Relaxed structures from a DFT study of interstitial H near the interface of monoclinic ZrO2(001) on amorphous SiO2

They can include metastable forms and reference structures, such as a clean host or a free molecule. Learned potentials proposed many of the starting structures, and made any amorphous part.

A periodic cell (HO356Si78Zr100, charge +1), relaxed in HSE06:
535
Lattice="11.6852 11.6515 0 -11.4247 11.6515 0 0 0 26.6745" pbc="T T T"
O -0.938 1.844 0.146
O 0.556 4.128 0.082
O 2.899 8.716 0.126
O -3.529 8.907 0.125
O 8.01 8.886 0.12
O -8.052 11.427 0.104
O 3.492 11.428 0.107
O 0.676 15.775 0.097
O 3.022 20.365 0.131
O 1.203 6.811 0.232
O -0.817 13.496 0.151
O 1.305 18.465 0.232
O 6.369 15.84 0.357
O -5.182 15.857 0.354
O 0.599 9.388 0.529
O -8.623 13.961 0.519
O 2.935 13.958 0.543
O 0.725 21.041 0.533
O -1.818 5.351 0.557
O -1.692 17.007 0.56
Zr -5.794 11.486 0.703
Zr 5.758 11.499 0.694
O -3.912 11.941 0.651
O 7.647 11.925 0.652
O -6.086 7.097 0.817
O 5.448 7.097 0.834
Zr 3.529 6.839 1.045
Zr -1.463 9.081 1.008
Zr 3.681 18.483 1.02
Zr -1.337 20.734 1.011
Zr 0.811 2.257 1.277
Zr -3.716 4.517 1.286
Zr 0.94 13.906 1.279
Zr -3.581 16.169 1.296
Zr -2.226 12.445 1.442
Zr 9.327 12.447 1.439
Zr -6.625 14.88 1.45
Zr 4.917 14.873 1.429
Zr 0.142 5.642 1.619
Zr -9.115 10.188 1.589
Zr 2.441 10.194 1.584
Zr 0.279 17.293 1.628
Zr -4.678 8.047 1.697
Zr 6.863 8.051 1.705
O 3.678 4.928 1.799
O -10.197 11.984 1.818
O 1.349 11.978 1.82
O 3.812 16.584 1.807
O -5.621 9.818 1.917
O 5.924 9.819 1.916
O -3.034 14.36 1.858
O 8.525 14.359 1.852
O -0.809 7.421 2.05
O -0.689 19.072 2.046
O -1.354 10.789 2.435
O 10.203 10.79 2.43
O -5.916 13.123 2.392
O 5.64 13.123 2.392
O -3.752 6.22 2.493
O -3.629 17.87 2.498
O 0.918 3.824 2.58
O -8.239 8.454 2.612
O 3.315 8.452 2.608
O 1.049 15.472 2.588
O 8.699 8.734 2.748
O -0.626 1.76 2.785
O 1.754 6.328 2.825
O -2.849 8.73 2.75
O -7.644 11.052 2.813
O 3.904 11.053 2.818
O -0.499 13.411 2.788
O 1.875 17.979 2.834
O -5.06 15.688 2.874
O 6.501 15.692 2.874
O -1.132 5.17 3.262
O 1.263 9.827 3.298
O -3.227 12.215 3.318
O 8.331 12.218 3.316
O -7.862 14.527 3.264
O 3.696 14.529 3.266
O -1.007 16.821 3.264
O 1.393 21.48 3.297
O -5.615 7.652 3.526
O 5.939 7.655 3.536
Zr 2.657 4.657 3.749
Zr -11.196 11.664 3.704
Zr 0.358 11.663 3.705
Zr -4.205 13.965 3.748
Zr 7.346 13.969 3.743
Zr 2.792 16.31 3.747
Zr -1.97 7.037 3.756
Zr -6.662 9.434 3.79
Zr 4.891 9.44 3.791
Zr -1.841 18.69 3.756
Zr -2.808 10.393 4.129
Zr 8.746 10.397 4.127
Zr -7.416 12.719 4.06
Zr 4.138 12.724 4.058
Zr -0.604 3.393 4.198
Zr -5.177 5.746 4.208
Zr 1.793 8.016 4.167
Zr -0.47 15.044 4.199
Zr -5.049 17.399 4.214
Zr 1.928 19.665 4.166
O 4.372 5.426 4.519
O -4.827 10.108 4.504
O 6.726 10.114 4.502
O -9.462 12.439 4.455
O 2.092 12.443 4.454
O 4.506 17.078 4.524
O -2.613 3.06 4.553
O -0.22 7.611 4.61
O -2.483 14.712 4.555
O -0.091 19.266 4.607
O 1.311 3.676 5.142
O -0.93 10.658 5.078
O 10.625 10.66 5.075
O -5.525 12.992 5.068
O 6.03 12.993 5.067
O 1.442 15.329 5.145
O -3.276 5.991 5.153
O -7.884 8.332 5.197
O 3.667 8.332 5.195
O -3.147 17.644 5.155
O -0.291 1.482 5.386
O 2.105 6.123 5.448
O -2.5 8.45 5.417
O -7.114 10.809 5.389
O 4.441 10.81 5.39
O -0.162 13.133 5.387
O -4.744 15.459 5.436
O 6.812 15.459 5.436
O 2.238 17.777 5.449
O -2.37 20.103 5.415
O 1.377 9.06 5.949
O -7.802 13.728 5.938
O 3.754 13.729 5.939
O 1.509 20.713 5.947
O -0.972 4.434 5.995
O -3.202 11.412 5.957
O 8.354 11.412 5.956
O -0.842 16.086 5.996
O -5.546 6.66 6.089
O 6.007 6.657 6.092
Zr 1.614 1.749 6.34
Zr -5.207 11.049 6.344
Zr 6.348 11.051 6.343
Zr 1.745 13.401 6.338
Zr -3 4.089 6.401
Zr 3.966 6.408 6.427
Zr -0.602 8.685 6.397
Zr -2.869 15.741 6.402
Zr 4.1 18.06 6.427
Zr -0.471 20.338 6.394
Zr -1.441 12.075 6.746
Zr 10.114 12.076 6.746
Zr 0.781 5.107 6.827
Zr -3.789 7.409 6.83
Zr -8.416 9.738 6.785
Zr 3.138 9.738 6.784
Zr -6.067 14.427 6.753
Zr 5.489 14.428 6.752
Zr 0.914 16.759 6.826
Zr -3.658 19.062 6.829
O 6.792 9.202 7.148
O -9.378 11.544 7.09
O 2.174 11.543 7.087
O 4.414 4.576 7.189
O -4.761 9.203 7.152
O -2.364 13.915 7.186
O 9.193 13.915 7.187
O 4.549 16.229 7.191
O -0.131 6.913 7.285
O -0.001 18.566 7.282
O -0.597 10.373 7.678
O -5.18 12.721 7.694
O 6.376 12.721 7.693
O -0.466 22.025 7.676
O 1.655 3.394 7.757
O -2.923 5.714 7.811
O -7.526 8.034 7.807
O 4.028 8.034 7.805
O 1.785 15.046 7.756
O -2.792 17.365 7.812
O 0.122 1.292 8.004
O -6.71 10.6 7.979
O 4.844 10.6 7.977
O 0.251 12.944 8.002
O -4.329 15.302 8.042
O 7.227 15.302 8.042
O 2.483 5.961 8.081
O -2.106 8.253 8.088
O 2.615 17.612 8.081
O -1.976 19.906 8.084
O 2.017 9.379 8.54
O 2.149 21.031 8.54
O -2.542 11.738 8.555
O 9.014 11.739 8.554
O -7.12 14.107 8.581
O 4.435 14.107 8.577
O -0.319 4.746 8.665
O -4.841 7.094 8.728
O 6.715 7.096 8.726
O -0.189 16.4 8.663
Zr -10.447 11.209 8.933
Zr 1.106 11.209 8.931
Zr 3.351 4.247 9.025
Zr -5.831 8.883 8.995
Zr 5.723 8.885 8.992
Zr -3.442 13.546 8.954
Zr 8.114 13.547 8.955
Zr 3.483 15.898 9.025
Zr -1.235 6.57 9.13
Zr -1.103 18.223 9.125
Zr -6.687 12.261 9.325
Zr 4.868 12.263 9.322
Zr 0.16 2.926 9.423
Zr -2.104 9.927 9.392
Zr 9.453 9.927 9.39
Zr 0.289 14.578 9.419
Zr -4.395 5.256 9.477
Zr 2.51 7.627 9.49
Zr -4.265 16.91 9.476
Zr 2.644 19.277 9.489
O -8.692 11.902 9.719
O 2.863 11.901 9.713
O -4.093 9.604 9.785
O 7.462 9.606 9.78
O -1.835 2.445 9.937
O -1.706 14.098 9.934
O -6.279 16.587 9.911
O 5.278 16.583 9.917
O 0.538 7.166 9.969
O 0.669 18.819 9.966
O -0.226 10.228 10.237
O -0.094 21.88 10.236
O -4.795 12.512 10.294
O 6.76 12.511 10.293
O 2.026 3.211 10.357
O -2.538 5.422 10.446
O -7.113 7.81 10.431
O 4.441 7.81 10.43
O 2.154 14.863 10.351
O -2.408 17.079 10.449
O 0.482 0.994 10.614
O -6.357 10.307 10.568
O 5.198 10.307 10.565
O 0.61 12.645 10.609
O -4.018 14.97 10.579
O 7.537 14.969 10.579
O 2.864 5.639 10.677
O 2.997 17.29 10.677
O -1.772 7.963 10.798
O -1.641 19.618 10.791
O 2.122 8.923 11.144
O -7.072 13.285 11.116
O 4.481 13.289 11.108
O 2.253 20.577 11.143
O -2.519 11.046 11.185
O 9.038 11.046 11.184
O -0.22 3.913 11.302
O -0.09 15.564 11.299
Zr -2.269 3.66 11.645
O -4.802 6.19 11.585
Zr -9.084 12.868 11.59
Zr 2.47 12.867 11.583
Zr -2.137 15.312 11.642
O -4.674 17.843 11.577
Zr 4.749 5.977 11.671
Zr -4.432 10.542 11.665
Zr 7.124 10.543 11.662
Zr 4.881 17.623 11.677
Zr 0.111 8.321 11.764
Zr -5.249 13.877 11.829
Zr 6.304 13.876 11.83
Zr 0.245 19.976 11.76
Zr -7.685 9.548 11.936
Zr 3.87 9.549 11.934
Zr -0.723 11.632 11.886
Zr 10.832 11.634 11.887
Zr 1.567 4.633 12.077
Zr 1.699 16.283 12.073
O -3.958 8.839 12.44
O 7.6 8.837 12.431
O -8.509 11.235 12.389
O 3.047 11.235 12.383
Zr -2.947 18.752 12.446
Zr -3.081 7.102 12.465
O -6.385 15.532 12.537
O 5.167 15.529 12.545
O 1.472 6.939 12.611
O 1.603 18.591 12.606
O -0.471 9.918 12.74
O -0.337 21.572 12.74
O 2.573 2.921 12.918
O -4.18 12.345 12.933
O 7.376 12.344 12.931
O -1.733 13.303 12.882
O 9.822 13.302 12.884
O 2.699 14.568 12.904
O -7.544 7.79 13.047
O 4.012 7.793 13.048
O -2.124 4.98 13.149
O -6.063 10.618 13.139
O 5.497 10.613 13.135
O -3.752 14.747 13.09
O 7.803 14.746 13.088
O -1.994 16.632 13.145
O -10.743 12.278 13.23
O 0.812 12.274 13.223
O -0.858 18.773 13.244
O 3.309 5.46 13.311
O -0.989 7.12 13.254
O 3.437 17.109 13.312
Si 2.73 6.949 13.622
Si -7.387 14.782 13.591
Si 4.159 14.77 13.591
Si 2.858 18.598 13.62
O 0.475 4.834 13.686
O -6.63 13.269 13.668
O 4.925 13.261 13.651
Si -3.135 13.374 13.698
Si 8.418 13.374 13.701
O 0.605 16.486 13.681
Si -0.883 5.625 13.988
Si -0.752 17.28 13.98
O 1.59 9.88 14.313
Si -6.377 11.717 14.282
Si 5.181 11.715 14.276
O 1.721 21.535 14.317
O -3.272 18.655 14.438
O -3.403 7.006 14.452
Si -10.74 11.342 14.534
Si 0.818 11.341 14.53
O 2.305 7.461 15.104
O -0.683 11.068 15.125
O 10.866 11.065 15.125
O -7.624 11.174 15.113
O 3.93 11.166 15.099
O 4.075 15.221 15.095
O -7.435 15.271 15.09
O 2.428 19.11 15.099
O -3.222 13.35 15.325
O 8.329 13.351 15.326
O -5.281 11.9 15.444
O 6.27 11.908 15.441
O -1.046 5.404 15.59
Si 1.637 8.86 15.585
O -0.917 17.066 15.582
Si 1.76 20.506 15.582
O 9.071 9.147 15.678
O -2.474 9.151 15.669
O -9.931 12 15.798
O 1.628 12.002 15.79
Si -3.224 7.713 15.875
Si -3.102 19.357 15.861
O 0.108 8.729 16.073
Si -1.091 9.836 16.106
O 0.227 20.372 16.058
Si -0.967 21.484 16.104
Si -8.641 11.179 16.346
Si 2.923 11.191 16.34
Si -4.52 13.031 16.288
Si 7.024 13.046 16.287
O -4.668 7.927 16.546
O 6.864 7.912 16.517
O -5.425 14.371 16.542
O 6.126 14.391 16.52
Si -6.808 15.229 16.558
Si 4.733 15.242 16.554
O -9.042 9.639 16.704
O 2.527 9.647 16.701
O 4.887 16.808 16.903
O 4.792 5.125 16.987
Si -1.19 5.862 17.128
O -2.412 6.91 17.055
Si -1.067 17.517 17.12
O -2.308 18.546 17.05
O -7.946 14.573 17.493
O 3.627 14.591 17.525
O 0.187 6.564 17.616
O -1.222 10.412 17.594
O 10.342 10.406 17.594
O -8.027 11.923 17.634
O 3.543 11.942 17.615
O 0.295 18.231 17.619
O -6.909 7.735 17.717
O -4.187 12.399 17.739
O 7.35 12.41 17.739
O 4.649 7.712 17.751
Si -5.411 8.361 17.892
Si 6.14 8.377 17.857
O -5.206 9.956 18.011
O 6.346 9.962 17.975
Si 4.352 17.845 18.03
Si 4.218 6.178 18.069
O 2.767 17.745 18.249
O -1.43 4.699 18.276
O 2.644 6.057 18.3
O -1.301 16.343 18.261
Si -8.379 13.313 18.384
Si 3.203 13.318 18.404
O 1.485 1.68 18.748
O 1.631 13.327 18.748
Si -4.464 11.168 18.778
Si 7.07 11.177 18.774
Si 1.18 6.429 18.87
Si 1.32 18.089 18.851
Si -1.417 10.704 19.153
Si 10.125 10.701 19.15
O -4.868 7.742 19.3
O 6.711 7.762 19.27
O -3.022 10.803 19.436
O 8.52 10.792 19.414
O 5.119 17.375 19.368
O 4.971 5.736 19.455
O -0.636 12.066 19.52
O 10.907 12.063 19.521
O 1.265 7.8 19.698
O -7.445 13.417 19.699
O 4.12 13.376 19.714
Si -0.614 16.052 19.729
O 1.384 19.456 19.691
Si -0.769 4.41 19.758
O 0.617 5.256 19.831
O 0.756 16.909 19.807
Si 0.365 1.475 19.907
O 6.003 11.509 19.94
O -5.528 11.552 19.945
Si 0.518 13.123 19.907
O -0.733 9.521 20.029
O -0.616 21.173 20.034
O -0.406 2.873 20.057
O -0.268 14.52 20.053
Si -5.388 6.478 20.161
Si 6.186 6.542 20.154
O -4.152 5.485 20.402
O -4.048 17.163 20.438
O -9.741 10.208 20.507
O 1.827 10.2 20.518
Si 0.709 9.018 20.578
Si 0.831 20.668 20.572
Si -6.617 12.457 20.692
Si 4.963 12.458 20.729
O -1.604 16.498 20.948
O -1.736 4.85 20.979
O -10.246 12.645 21.249
H -6.689 15.81 21.188
O 1.312 12.637 21.255
O -5.67 13.5 21.521
Si -3.198 5.022 21.618
O -6.048 6.874 21.595
O 5.518 6.966 21.596
Si -9.356 11.325 21.627
Si 2.216 11.324 21.636
O 3.819 11.645 21.583
O -7.746 11.663 21.561
O 5.94 13.42 21.567
Si -3.03 16.722 21.609
O -6.207 15.954 22.021
O 0.557 8.577 22.134
O 5.391 15.91 22.104
O 0.686 20.233 22.13
O -3.68 15.316 22.215
O 7.898 15.256 22.206
Si 6.39 14.683 22.445
Si -5.11 14.64 22.459
Si 5.077 5.921 22.718
Si 5.214 17.412 22.691
O -3.026 17.892 22.743
O -3.206 6.199 22.757
O -9.797 10.696 23.072
O 1.754 10.693 23.079
O 3.592 5.924 23.231
O 3.723 17.531 23.24
Si 0.776 9.43 23.491
Si 0.91 21.082 23.489
O -5.286 17.48 23.893
O -5.488 5.915 23.965
O -0.646 9.927 24.048
O 6.205 14.139 23.967
O -5.368 14.179 23.959
O -0.514 21.586 24.036
Si -4.076 6.659 24.064
Si -3.898 18.311 24.063
O -4.32 8.233 24.318
O 7.181 8.205 24.325
O 1.721 4.73 24.435
O -1.199 12.363 24.442
O 10.342 12.36 24.443
O -0.185 2.99 24.513
O -0.085 14.655 24.523
O 1.87 16.34 24.46
O 8.398 10.439 24.555
O -3.158 10.485 24.567
Si 3.221 5.22 24.683
O 1.366 8.496 24.673
O -7.87 13.111 24.674
O 3.685 13.112 24.679
Si 3.376 16.848 24.675
O 1.493 20.156 24.677
O -0.748 5.519 24.844
Si -1.637 10.862 24.894
Si 9.91 10.854 24.887
O -7.246 15.588 24.94
O -0.596 17.182 24.851
Si -6.615 14.114 24.999
Si 4.966 14.103 24.985
O 4.317 15.572 25.036
Si 0.343 4.381 25.153
Si 0.486 16.031 25.163
Si -0.35 1.612 25.301
Si -0.221 13.274 25.308
O -3.308 6.082 25.373
Si -4.168 9.481 25.361
Si 7.373 9.472 25.366
O -3.156 17.713 25.356
O -10.275 12.7 25.732
O 3.489 6.241 25.833
O -5.496 10.283 25.784
O 6.05 10.277 25.779
O 1.281 12.73 25.75
O 3.586 17.88 25.844
Si -1.771 6.253 25.858
Si -1.62 17.906 25.866
O -1.315 7.76 26.099
Si -8.649 12.745 26.064
Si 2.916 12.759 26.066
O -1.199 19.423 26.088
Si 1.401 8.298 26.276
Si 1.525 19.948 26.279
O -6.152 13.537 26.44
O 5.396 13.507 26.446
O -1.5 10.845 26.511
O 10.045 10.839 26.504
